Relaxed structures from a DFT study of interstitial F next to interstitial H in CaF2 (Fm-3m)

They can include metastable forms, forms that only their symmetry keeps from distorting, and reference structures, such as a clean host or a free molecule. Many lattices were held, and may come from another functional. Learned potentials proposed many of the starting structures, and made any amorphous part.

The perfect crystal (CaF2), relaxed in r2SCAN with the lattice held:
{"group": "Fm-3m", "cell": {"a": 5.439}, "sites": [["Ca", "4b", 0, 0, 0.5], ["F", "8c", 0.25, 0.25, 0.25]]}
